Relaxed structures from a DFT study of interstitial O in MgO (Fm-3m)

They can include metastable forms and reference structures, such as a clean host or a free molecule. Learned potentials proposed many of the starting structures, and made any amorphous part.

A periodic cell (Mg80O81, charge +1, net moment 1 μB), relaxed in HSE06:
161
Lattice="4.2019 8.4039 -8.4039 8.4039 8.4039 4.2019 8.4039 -8.4039 4.2019" pbc="T T T"
Mg 4.199 6.299 -6.3
O 6.3 6.299 -6.305
Mg 8.379 6.271 -6.304
Mg 6.274 8.379 -6.303
Mg 8.183 10.49 -6.294
Mg 12.603 0.004 -4.202
O 8.405 2.101 -4.206
Mg 10.507 2.101 -4.205
O 2.104 4.202 -4.194
Mg 4.204 4.201 -4.199
O 6.303 4.203 -4.205
Mg 8.402 4.197 -4.204
O 10.501 4.195 -4.198
Mg 12.601 4.198 -4.202
O 4.206 6.298 -4.2
Mg 6.301 6.301 -4.201
O 8.406 6.303 -4.207
Mg 10.503 6.276 -4.184
O 12.598 6.3 -4.205
O 6.302 8.403 -4.206
Mg 8.397 8.403 -4.197
O 10.498 8.425 -4.227
O 8.374 10.508 -4.174
O 10.5 12.635 -4.173
Mg 12.603 12.612 -4.197
Mg 10.489 10.519 -4.033
O 8.405 -0.001 -2.105
Mg 10.507 0 -2.098
O 12.601 -0.007 -2.101
O 2.107 2.1 -2.097
Mg 4.192 2.099 -2.116
O 6.307 2.098 -2.136
Mg 8.428 2.098 -2.126
O 10.511 2.101 -2.106
Mg 12.593 2.101 -2.106
O 14.647 2.098 -2.101
O 4.213 4.193 -2.091
Mg 6.306 4.214 -2.117
O 8.401 4.201 -2.101
Mg 10.504 4.202 -2.1
O 12.595 4.209 -2.101
Mg 14.673 4.231 -2.1
O 16.763 4.247 -2.093
O 6.307 6.3 -2.099
Mg 8.403 6.303 -2.1
O 10.499 6.305 -2.102
Mg 12.598 6.31 -2.103
O 14.69 6.317 -2.104
Mg 16.778 6.336 -2.099
Mg 6.303 8.403 -2.101
O 8.405 8.404 -2.1
Mg 10.5 8.391 -2.084
O 12.594 8.412 -2.11
Mg 14.698 8.408 -2.104
O 16.801 8.413 -2.102
Mg 8.378 10.507 -2.075
O 10.5 10.507 -2.065
Mg 12.615 10.506 -2.085
O 14.699 10.505 -2.104
Mg 16.808 10.504 -2.098
Mg 10.5 12.629 -2.074
O 12.602 12.602 -2.101
Mg 14.701 12.603 -2.1
O 16.799 12.597 -2.102
Mg 6.317 2.087 -0.168
Mg 6.305 -2.136 -0.028
O 8.405 -2.111 0
Mg 10.511 -2.104 0.004
O 2.104 0.003 0.005
Mg 4.203 -0.007 -0.004
O 6.306 -0.03 -0.028
Mg 8.418 -0.016 -0.006
O 10.514 -0.002 0.002
Mg 12.607 -0.007 0.001
Mg 2.077 2.101 -0.019
O 4.225 2.095 0.025
O 8.432 2.097 -0.027
Mg 10.536 2.098 -0.024
O 12.605 2.101 0.001
Mg 14.675 2.103 0.025
Mg 4.202 4.203 0.014
O 6.309 4.18 0.026
Mg 8.409 4.202 -0.004
O 10.504 4.202 0.006
Mg 12.603 4.208 0.001
O 14.696 4.203 -0.001
Mg 16.792 4.217 0.008
Mg 6.304 6.329 -0.017
O 8.401 6.302 0.006
Mg 10.505 6.304 0
O 12.6 6.307 -0.001
Mg 14.7 6.305 -0.003
O 16.805 6.313 0.001
Mg 18.905 6.337 0.029
Mg 8.404 8.408 0.003
O 10.503 8.402 0.004
Mg 12.603 8.404 -0.002
O 14.702 8.403 -0.007
Mg 16.806 8.408 -0.003
O 18.908 8.412 0.004
Mg 10.503 10.505 0.01
O 12.605 10.504 0.001
Mg 14.708 10.504 -0.009
O 6.733 1.669 1.872
Mg 6.302 -4.222 2.101
O 8.41 -4.211 2.103
Mg 10.513 -4.207 2.105
O 6.299 -2.163 2.099
Mg 8.432 -2.135 2.1
O 10.52 -2.116 2.105
Mg 12.612 -2.109 2.104
Mg 6.288 -0.222 2.092
O 4.214 0.011 2.101
O 8.447 -0.046 2.094
Mg 10.537 -0.03 2.101
O 12.615 -0.007 2.102
Mg 8.623 2.115 2.093
O 10.563 2.103 2.102
Mg 12.617 2.1 2.107
O 14.699 2.1 2.107
O 8.391 4.19 2.102
Mg 10.533 4.226 2.102
O 12.609 4.208 2.102
Mg 14.703 4.201 2.099
O 16.805 4.202 2.106
Mg 6.316 4.424 2.111
Mg 8.427 6.334 2.103
O 10.507 6.306 2.104
Mg 12.608 6.306 2.099
O 14.706 6.296 2.092
Mg 16.807 6.303 2.101
O 18.908 6.309 2.111
O 6.305 6.365 2.104
O 8.411 8.412 2.103
Mg 10.509 8.406 2.101
O 12.608 8.407 2.102
Mg 14.71 8.38 2.075
O 5.872 2.532 2.331
O 8.4 -6.303 4.198
O 10.503 -4.208 4.206
Mg 10.504 -2.101 4.202
O 12.612 -2.099 4.206
Mg 8.403 -0.002 4.189
O 10.505 0.005 4.199
Mg 12.609 0.003 4.203
O 14.709 0.006 4.199
O 8.38 2.106 4.178
Mg 10.528 2.1 4.222
O 12.608 2.101 4.207
Mg 14.703 2.101 4.206
O 16.806 2.101 4.207
O 10.501 4.198 4.198
Mg 12.607 4.197 4.203
O 14.706 4.193 4.199
Mg 16.808 4.197 4.206
O 8.403 6.306 4.199
Mg 10.504 6.303 4.202
O 12.606 6.299 4.206
Mg 14.707 0.019 6.304
O 14.706 2.101 6.303
Mg 16.807 2.101 6.301

A periodic cell (Mg80O81), relaxed in HSE06:
161
Lattice="4.2019 8.4039 -8.4039 8.4039 8.4039 4.2019 8.4039 -8.4039 4.2019" pbc="T T T"
Mg 4.203 6.302 -6.301
O 6.303 6.302 -6.304
Mg 8.392 6.291 -6.304
Mg 6.293 8.392 -6.304
Mg 8.256 10.521 -6.287
O 8.408 2.102 -4.209
Mg 10.512 2.101 -4.208
O 2.106 4.2 -4.195
Mg 4.206 4.201 -4.2
O 6.306 4.203 -4.204
Mg 8.404 4.202 -4.205
O 10.504 4.2 -4.204
O 4.21 6.297 -4.2
Mg 6.305 6.304 -4.202
O 8.405 6.306 -4.205
Mg 10.503 6.292 -4.193
O 12.601 6.297 -4.201
O 6.297 8.399 -4.203
Mg 8.4 8.42 -4.2
O 10.502 8.414 -4.212
Mg 12.588 12.609 -4.199
O 8.324 10.512 -4.124
Mg 10.486 10.522 -4.055
O 10.496 12.684 -4.124
O 8.413 -0.006 -2.117
Mg 10.512 0.001 -2.1
O 12.611 -0.003 -2.104
O 2.104 2.1 -2.102
Mg 4.195 2.099 -2.111
O 6.308 2.098 -2.137
Mg 8.435 2.095 -2.125
O 10.528 2.102 -2.123
Mg 12.605 2.102 -2.108
O 14.671 2.102 -2.102
O 4.213 4.193 -2.096
Mg 6.307 4.21 -2.111
O 8.405 4.206 -2.109
Mg 10.506 4.202 -2.102
O 12.599 4.208 -2.102
Mg 14.681 4.231 -2.097
O 16.729 4.28 -2.093
O 6.306 6.301 -2.1
Mg 8.403 6.303 -2.101
O 10.501 6.304 -2.102
Mg 12.598 6.311 -2.104
O 14.681 6.326 -2.103
Mg 16.778 6.327 -2.095
O 8.402 8.4 -2.092
Mg 10.5 8.395 -2.09
O 12.594 8.412 -2.105
Mg 14.696 8.408 -2.103
O 16.803 8.411 -2.1
Mg 8.372 10.51 -2.076
O 10.499 10.507 -2.065
Mg 12.612 10.507 -2.09
O 14.702 10.506 -2.1
Mg 16.806 10.505 -2.099
Mg 10.499 12.634 -2.076
O 12.609 12.604 -2.094
Mg 14.702 12.606 -2.101
O 16.802 12.602 -2.101
O 6.31 -0.078 -0.077
Mg 6.321 2.084 -0.147
O 8.483 2.093 -0.077
Mg 6.306 -2.125 -0.028
O 8.413 -2.118 -0.005
Mg 10.512 -2.101 0.003
Mg 0.003 0.002 -0.001
O 2.107 0.003 0.001
Mg 4.219 -0.003 -0.002
Mg 8.416 -0.012 -0.01
O 10.526 -0.007 -0.004
Mg 12.61 -0.006 -0.001
Mg 2.093 2.101 -0.012
O 4.213 2.1 0.01
Mg 10.529 2.096 -0.026
O 12.605 2.101 0
Mg 14.681 2.106 0.027
Mg 4.201 4.203 0.019
O 6.305 4.192 0.011
Mg 8.407 4.185 -0.002
O 10.51 4.206 0.001
Mg 12.6 4.208 0.002
O 14.684 4.208 0.005
Mg 16.794 4.213 0.011
Mg 6.303 6.313 -0.008
O 8.402 6.299 0.004
Mg 10.502 6.301 0.001
O 12.596 6.308 -0.002
Mg 14.698 6.303 -0.003
O 16.798 6.32 0.005
Mg 18.904 6.327 0.029
Mg 8.402 8.403 0.004
O 10.501 8.402 0.003
Mg 12.601 8.404 -0.002
O 14.701 8.405 -0.007
Mg 16.807 8.405 -0.002
O 18.913 8.409 -0.001
Mg 10.502 10.505 0.006
O 12.605 10.505 0
Mg 14.708 10.504 -0.006
O 6.706 1.697 1.699
Mg 6.302 -4.21 2.1
O 8.408 -4.209 2.1
Mg 10.514 -4.206 2.104
O 6.303 -2.138 2.099
Mg 8.433 -2.126 2.096
O 10.529 -2.124 2.103
Mg 12.613 -2.11 2.104
Mg 6.318 -0.148 2.084
O 8.482 -0.078 2.093
O 4.211 0.009 2.101
Mg 10.53 -0.029 2.098
O 12.612 -0.006 2.103
Mg 14.705 -0.001 2.103
Mg 8.551 2.085 2.086
O 10.539 2.099 2.102
Mg 12.606 2.1 2.108
O 14.682 2.1 2.123
O 8.394 4.193 2.102
Mg 10.513 4.213 2.103
O 12.6 4.204 2.105
Mg 14.699 4.201 2.1
O 16.797 4.207 2.118
Mg 6.287 4.35 2.118
O 6.302 6.34 2.104
Mg 8.415 6.314 2.103
O 10.503 6.304 2.102
Mg 12.604 6.303 2.1
O 14.701 6.285 2.082
Mg 16.807 6.303 2.101
O 18.914 6.321 2.12
O 8.408 8.407 2.101
Mg 10.508 8.403 2.102
O 12.602 8.405 2.094
Mg 14.712 8.375 2.077
O 5.899 2.504 2.503
O 8.407 -6.303 4.194
Mg 8.403 -4.203 4.2
O 10.499 -4.205 4.2
Mg 10.504 -2.101 4.202
O 12.609 -2.095 4.202
Mg 8.403 -0.002 4.184
O 10.509 0.002 4.205
Mg 12.606 0 4.204
O 14.707 0.002 4.204
O 8.392 2.101 4.193
Mg 10.512 2.1 4.215
O 12.601 2.101 4.211
Mg 14.698 2.101 4.208
O 16.803 2.1 4.209
O 10.498 4.199 4.202
Mg 12.601 4.2 4.203
O 14.701 4.196 4.203
Mg 16.807 4.2 4.204
O 8.409 6.31 4.201
Mg 10.504 6.303 4.202
O 12.599 6.295 4.203
Mg 14.707 0.007 6.305
O 14.706 2.101 6.303
Mg 16.808 2.101 6.301

A periodic cell (Mg80O81, charge -2), relaxed in HSE06:
161
Lattice="4.2019 8.4039 -8.4039 8.4039 8.4039 4.2019 8.4039 -8.4039 4.2019" pbc="T T T"
Mg 4.199 6.304 -6.297
O 6.29 6.298 -6.301
Mg 6.302 8.398 -6.303
O 8.373 8.399 -6.301
Mg 8.359 10.532 -6.279
O 8.412 2.105 -4.215
Mg 10.524 2.104 -4.214
Mg 4.206 4.201 -4.199
O 6.301 4.206 -4.213
Mg 8.408 4.222 -4.218
O 10.508 4.198 -4.215
Mg 12.61 4.192 -4.189
O 4.213 6.298 -4.203
Mg 6.304 6.304 -4.206
O 8.398 6.322 -4.223
Mg 10.516 6.305 -4.205
O 6.288 8.399 -4.198
Mg 8.398 8.42 -4.208
O 10.492 8.399 -4.18
Mg 12.628 8.378 -4.16
Mg 10.474 10.531 -4.158
O 12.606 10.509 -4.173
Mg 12.586 12.601 -4.199
O 12.607 14.715 -4.197
O 12.605 6.226 -4.125
O 8.318 10.502 -4.119
O 10.504 12.686 -4.118
O 10.589 2.098 -2.182
O 8.403 4.282 -2.184
O 8.415 -0.005 -2.122
Mg 10.509 0.016 -2.093
O 12.619 -0.005 -2.104
O 2.094 2.102 -2.115
Mg 4.208 2.085 -2.105
O 6.3 2.105 -2.129
Mg 8.433 2.127 -2.144
Mg 12.62 2.1 -2.112
O 14.695 2.097 -2.103
O 4.223 4.183 -2.105
Mg 6.32 4.197 -2.102
Mg 10.5 4.196 -2.096
O 12.616 4.189 -2.093
Mg 14.697 4.215 -2.103
O 16.73 4.28 -2.1
O 6.3 6.312 -2.104
Mg 8.405 6.316 -2.122
O 10.501 6.313 -2.103
Mg 12.603 6.29 -2.091
O 14.698 6.316 -2.089
Mg 16.795 6.314 -2.095
O 8.388 8.403 -2.095
Mg 10.495 8.404 -2.109
O 12.602 8.408 -2.09
Mg 14.718 8.405 -2.085
O 16.83 8.409 -2.078
Mg 8.383 10.508 -2.088
O 10.494 10.509 -2.086
Mg 12.604 10.51 -2.101
O 14.709 10.51 -2.086
Mg 16.807 10.506 -2.094
Mg 10.499 12.626 -2.084
O 12.606 12.61 -2.089
Mg 14.7 12.605 -2.103
O 16.803 12.597 -2.098
O 6.014 -0.279 -0.283
O 8.688 2.38 -0.285
Mg 6.274 -2.139 -0.026
O 8.411 -2.122 -0.002
Mg 10.506 -2.096 0.019
Mg 0.005 -0.001 0
O 2.085 -0.004 -0.009
Mg 4.155 -0.026 -0.03
Mg 8.417 -0.002 -0.003
O 10.534 -0.005 -0.001
Mg 12.605 -0.006 0.002
Mg 2.108 2.101 -0.008
O 4.178 2.106 -0.011
Mg 6.296 2.103 -0.01
Mg 10.547 2.128 -0.023
O 12.616 2.097 0.003
Mg 14.69 2.1 0.013
Mg 4.205 4.2 0.013
O 6.299 4.223 -0.008
Mg 8.43 4.24 -0.027
Mg 12.614 4.215 0.003
O 14.695 4.189 -0.007
Mg 16.811 4.196 -0.003
O 10.58 4.28 0.001
Mg 6.302 6.297 0
O 8.401 6.316 -0.004
Mg 10.516 6.314 -0.004
O 12.613 6.316 -0.01
Mg 14.708 6.29 -0.008
O 16.809 6.313 0.003
Mg 18.906 6.316 0.023
Mg 8.397 8.401 -0.006
O 10.481 8.409 -0.022
Mg 12.593 8.405 -0.015
O 14.708 8.408 -0.01
Mg 16.816 8.404 0.009
O 18.922 8.403 -0.005
Mg 10.503 10.506 -0.005
O 12.602 10.51 -0.013
Mg 14.707 10.51 0.001
O 10.508 12.597 -0.001
O 7.352 1.05 1.051
O 14.706 6.226 2.026
O 12.523 8.407 2.017
Mg 6.301 -4.196 2.101
O 8.408 -4.215 2.099
Mg 10.526 -4.215 2.104
O 10.588 -2.181 2.102
Mg 4.198 -2.096 2.083
O 6.293 -2.122 2.105
Mg 8.43 -2.139 2.128
Mg 12.622 -2.121 2.107
Mg 6.288 -0.003 2.105
Mg 10.55 -0.026 2.132
O 12.619 -0.004 2.111
Mg 14.7 -0.001 2.102
Mg 8.409 2.104 2.113
O 10.526 2.106 2.114
Mg 12.597 2.101 2.111
O 14.683 2.096 2.125
Mg 6.275 4.24 2.129
O 8.406 4.223 2.11
Mg 10.5 4.2 2.089
O 12.603 4.192 2.104
Mg 14.701 4.192 2.09
O 16.802 4.198 2.116
O 6.304 6.316 2.107
Mg 8.402 6.297 2.102
O 10.49 6.307 2.097
Mg 12.609 6.309 2.106
Mg 16.794 6.305 2.106
O 18.913 6.322 2.123
O 8.401 8.405 2.095
Mg 10.491 8.401 2.082
Mg 14.682 8.378 2.06
O 8.691 -0.279 2.385
O 6.016 2.38 2.387
O 8.425 -6.308 4.179
O 10.506 -4.212 4.2
Mg 10.5 -2.095 4.199
O 12.619 -2.097 4.207
Mg 12.618 -0.003 4.223
O 14.708 0.001 4.209
Mg 10.497 2.085 4.207
O 12.611 2.102 4.217
Mg 14.7 2.104 4.208
O 16.8 2.1 4.205
O 10.482 4.183 4.208
Mg 12.583 4.189 4.201
O 14.701 4.189 4.205
Mg 16.807 4.208 4.203
O 12.521 6.223 4.203
Mg 10.487 6.282 4.198
O 10.586 0.003 4.287
Mg 14.712 -0.003 6.31
O 14.713 2.1 6.302
Mg 16.813 2.104 6.298

A periodic cell (Mg80O81, charge +1, net moment 1 μB), relaxed in DD-r2SCAN (33.3% exact exchange):
161
Lattice="4.1658 8.3316 -8.3316 8.3316 8.3316 4.1658 8.3316 -8.3316 4.1658" pbc="T T T"
O 6.245 6.245 -6.251
Mg 4.162 6.245 -6.246
Mg 8.307 6.216 -6.249
Mg 6.219 8.307 -6.249
Mg 8.103 10.404 -6.24
Mg 12.494 0.005 -4.165
O 8.332 2.083 -4.168
Mg 10.416 2.083 -4.168
O 2.086 4.165 -4.16
Mg 4.167 4.165 -4.164
O 6.248 4.167 -4.169
Mg 8.33 4.161 -4.167
O 10.41 4.158 -4.161
Mg 12.492 4.162 -4.165
O 4.17 6.244 -4.165
Mg 6.247 6.247 -4.165
O 8.334 6.249 -4.171
O 12.49 6.245 -4.168
O 6.249 8.331 -4.171
Mg 8.326 8.331 -4.163
O 10.409 8.35 -4.19
Mg 12.495 12.503 -4.162
Mg 10.413 6.22 -4.147
O 8.31 10.417 -4.15
O 10.41 12.519 -4.149
Mg 10.4 10.427 -4.005
O 8.332 0 -2.083
Mg 10.415 0 -2.079
O 12.491 -0.007 -2.083
O 2.089 2.082 -2.079
Mg 4.156 2.082 -2.097
O 6.252 2.081 -2.114
Mg 8.354 2.08 -2.103
O 10.418 2.083 -2.085
Mg 12.482 2.084 -2.087
O 14.516 2.081 -2.083
O 4.177 4.157 -2.073
Mg 6.251 4.178 -2.097
O 8.328 4.165 -2.081
Mg 10.413 4.166 -2.08
O 12.486 4.173 -2.082
Mg 14.547 4.199 -2.082
O 16.613 4.217 -2.076
O 6.253 6.247 -2.082
Mg 8.331 6.249 -2.082
O 10.409 6.251 -2.083
Mg 12.49 6.257 -2.084
O 14.561 6.266 -2.085
Mg 16.63 6.283 -2.081
Mg 6.249 8.331 -2.084
O 8.334 8.333 -2.084
Mg 10.411 8.319 -2.067
O 12.485 8.34 -2.091
Mg 14.571 8.336 -2.085
O 16.656 8.342 -2.083
Mg 8.308 10.417 -2.061
O 10.41 10.417 -2.05
Mg 12.506 10.415 -2.068
O 14.573 10.415 -2.086
Mg 16.663 10.414 -2.08
Mg 10.41 12.519 -2.06
O 12.493 12.494 -2.084
Mg 14.575 12.494 -2.083
O 16.655 12.489 -2.084
Mg 6.262 2.07 -0.16
Mg 6.252 -2.117 -0.026
O 8.333 -2.094 -0.001
Mg 10.421 -2.087 0.003
O 2.085 0.004 0.006
Mg 4.167 -0.006 -0.002
O 6.252 -0.021 -0.016
Mg 8.346 -0.016 -0.001
O 10.424 -0.002 0.001
Mg 12.499 -0.006 0
Mg 2.057 2.084 -0.019
O 4.186 2.079 0.025
O 8.351 2.08 -0.015
Mg 10.444 2.08 -0.022
O 12.497 2.083 0.001
Mg 14.549 2.086 0.024
O 6.253 4.148 0.025
Mg 4.163 4.171 0.015
Mg 8.336 4.167 -0.002
O 10.413 4.166 0.007
Mg 12.495 4.172 0.001
O 14.57 4.168 0
Mg 16.647 4.182 0.002
O 8.328 6.249 0.006
Mg 6.249 6.278 -0.018
Mg 10.415 6.251 0.001
O 12.492 6.254 0
Mg 14.573 6.252 -0.002
O 16.661 6.26 0.002
Mg 18.742 6.283 0.027
Mg 8.332 8.337 0.003
O 10.413 8.331 0.004
Mg 12.495 8.333 -0.001
O 14.576 8.332 -0.005
Mg 16.661 8.337 -0.001
O 18.745 8.34 0.006
Mg 10.412 10.415 0.009
O 12.497 10.415 0.001
Mg 14.581 10.414 -0.008
O 6.683 1.646 1.918
Mg 6.248 -4.187 2.083
O 8.338 -4.176 2.084
Mg 10.422 -4.17 2.086
O 6.245 -2.15 2.082
Mg 8.363 -2.117 2.082
O 10.432 -2.1 2.086
Mg 12.504 -2.091 2.085
Mg 6.238 -0.23 2.075
O 8.38 -0.051 2.077
O 4.179 0.013 2.083
Mg 10.446 -0.033 2.083
O 12.508 -0.007 2.083
Mg 8.559 2.093 2.076
O 10.477 2.085 2.084
Mg 12.511 2.082 2.088
O 14.575 2.082 2.086
O 8.317 4.153 2.084
Mg 10.443 4.19 2.084
O 12.502 4.173 2.085
Mg 14.578 4.166 2.08
O 16.662 4.166 2.084
Mg 6.258 4.396 2.092
O 14.58 6.244 2.076
Mg 16.662 6.249 2.083
O 6.251 6.316 2.085
Mg 8.354 6.281 2.085
O 10.416 6.252 2.086
Mg 12.5 6.253 2.082
O 18.745 6.254 2.091
O 8.339 8.34 2.085
Mg 10.419 8.335 2.084
O 12.5 8.336 2.086
Mg 14.583 8.31 2.061
O 5.813 2.52 2.249
O 8.31 2.087 4.141
O 8.326 -6.249 4.162
O 10.411 -4.171 4.169
Mg 10.414 -2.083 4.166
O 12.504 -2.079 4.169
Mg 8.333 -0.005 4.152
O 10.416 0.005 4.164
Mg 12.501 0.004 4.167
O 14.583 0.007 4.162
Mg 10.439 2.082 4.186
O 12.501 2.083 4.171
Mg 14.578 2.083 4.169
O 16.662 2.083 4.17
O 10.411 4.162 4.161
Mg 12.5 4.161 4.166
O 14.58 4.157 4.161
Mg 16.664 4.161 4.168
Mg 10.414 6.249 4.166
O 12.498 6.246 4.171
O 8.329 6.251 4.162
O 14.58 2.083 6.249
Mg 16.662 2.083 6.247
Mg 14.579 0.022 6.25

A periodic cell (Mg80O81), relaxed in DD-r2SCAN (33.3% exact exchange):
161
Lattice="4.1658 8.3316 -8.3316 8.3316 8.3316 4.1658 8.3316 -8.3316 4.1658" pbc="T T T"
Mg 4.166 6.248 -6.246
O 6.249 6.248 -6.249
Mg 8.32 6.238 -6.25
Mg 6.24 8.321 -6.249
Mg 8.186 10.432 -6.231
O 8.335 2.084 -4.173
Mg 10.421 2.083 -4.171
O 2.087 4.164 -4.158
Mg 4.169 4.165 -4.163
O 6.251 4.168 -4.168
Mg 8.332 4.166 -4.169
O 10.413 4.164 -4.167
O 4.174 6.243 -4.163
Mg 6.251 6.25 -4.166
Mg 10.413 6.238 -4.157
O 12.493 6.243 -4.165
O 8.333 6.252 -4.169
O 6.243 8.328 -4.166
Mg 8.328 8.348 -4.164
O 10.411 8.342 -4.176
Mg 12.479 12.5 -4.163
O 8.253 10.422 -4.089
O 10.405 12.574 -4.089
Mg 10.395 10.432 -4.02
O 8.341 -0.005 -2.099
Mg 10.421 0.001 -2.081
O 12.502 -0.002 -2.086
O 2.086 2.081 -2.082
Mg 4.16 2.081 -2.092
O 6.253 2.08 -2.119
Mg 8.361 2.078 -2.107
O 10.437 2.084 -2.104
Mg 12.496 2.084 -2.089
O 14.544 2.085 -2.083
O 4.176 4.157 -2.077
Mg 6.253 4.174 -2.092
O 8.332 4.169 -2.091
Mg 10.415 4.166 -2.084
O 12.49 4.172 -2.084
Mg 14.554 4.194 -2.079
O 16.585 4.243 -2.074
O 6.252 6.247 -2.081
Mg 8.331 6.249 -2.082
O 10.41 6.251 -2.083
Mg 12.489 6.257 -2.085
O 14.555 6.271 -2.085
Mg 16.634 6.274 -2.077
O 8.33 8.328 -2.074
Mg 10.409 8.323 -2.072
O 12.486 8.34 -2.087
Mg 14.57 8.336 -2.085
O 16.658 8.339 -2.082
Mg 8.301 10.42 -2.058
Mg 12.502 10.417 -2.072
O 14.576 10.416 -2.082
Mg 16.661 10.415 -2.081
Mg 10.408 12.525 -2.058
O 12.5 12.496 -2.075
Mg 14.576 12.498 -2.083
O 16.658 12.494 -2.082
O 10.408 10.417 -2.045
O 6.256 -0.077 -0.076
Mg 6.267 2.065 -0.145
O 8.409 2.075 -0.076
Mg 6.252 -2.108 -0.027
O 8.34 -2.1 -0.004
Mg 10.422 -2.083 0.004
Mg 0.003 0.002 0
O 2.089 0.003 0.001
Mg 4.183 -0.003 -0.002
Mg 8.344 -0.012 -0.01
O 10.435 -0.006 -0.004
Mg 12.502 -0.006 -0.001
Mg 2.075 2.083 -0.011
O 4.178 2.082 0.011
Mg 10.438 2.078 -0.025
O 12.497 2.083 0.001
Mg 14.555 2.088 0.026
Mg 8.334 4.149 -0.001
Mg 4.165 4.167 0.019
O 6.25 4.155 0.012
O 10.419 4.17 0.002
Mg 12.492 4.171 0.002
O 14.558 4.172 0.005
Mg 16.65 4.177 0.011
O 8.329 6.245 0.004
Mg 10.411 6.247 0.001
Mg 14.572 6.249 -0.003
Mg 6.249 6.259 -0.007
O 12.488 6.254 -0.001
O 16.653 6.266 0.005
Mg 18.741 6.273 0.028
Mg 8.33 8.331 0.004
O 10.411 8.33 0.004
Mg 12.493 8.332 -0.002
O 14.574 8.333 -0.007
Mg 16.662 8.333 -0.002
O 18.75 8.338 0
Mg 10.412 10.415 0.007
O 12.497 10.414 0.001
Mg 14.581 10.414 -0.006
O 6.647 1.683 1.685
Mg 6.248 -4.174 2.082
O 8.335 -4.173 2.083
Mg 10.424 -4.17 2.086
O 6.249 -2.121 2.081
Mg 8.36 -2.108 2.078
O 10.438 -2.105 2.086
Mg 12.504 -2.091 2.086
Mg 6.265 -0.146 2.065
O 8.408 -0.077 2.075
O 4.175 0.01 2.083
Mg 10.439 -0.029 2.08
O 12.504 -0.006 2.085
Mg 14.579 -0.001 2.085
Mg 8.476 2.066 2.067
O 10.449 2.081 2.084
Mg 12.498 2.082 2.09
O 14.557 2.082 2.105
O 8.321 4.156 2.084
Mg 10.422 4.176 2.085
O 12.491 4.168 2.087
Mg 14.572 4.165 2.082
O 16.653 4.171 2.1
Mg 6.231 4.312 2.102
O 10.413 6.249 2.084
Mg 12.495 6.249 2.082
O 14.574 6.231 2.065
Mg 16.663 6.249 2.083
O 6.248 6.286 2.086
Mg 8.341 6.26 2.085
O 18.751 6.266 2.102
O 8.336 8.335 2.084
Mg 10.418 8.331 2.084
O 12.494 8.333 2.077
Mg 14.585 8.304 2.059
O 5.849 2.483 2.482
Mg 8.331 -0.001 4.148
O 8.334 -6.249 4.158
Mg 8.33 -4.167 4.165
O 10.409 -4.169 4.164
Mg 10.414 -2.083 4.166
O 12.501 -2.077 4.166
O 10.419 0.003 4.168
Mg 12.498 0.001 4.168
O 14.58 0.002 4.168
O 8.318 2.084 4.156
Mg 10.421 2.082 4.178
O 12.493 2.083 4.174
Mg 14.572 2.083 4.172
O 16.658 2.082 4.174
O 10.407 4.163 4.166
Mg 12.493 4.164 4.167
O 14.575 4.16 4.167
Mg 16.663 4.164 4.169
Mg 10.414 6.249 4.166
O 12.491 6.241 4.167
O 8.336 6.256 4.165
O 14.58 2.083 6.249
Mg 16.664 2.083 6.248
Mg 14.58 0.008 6.251
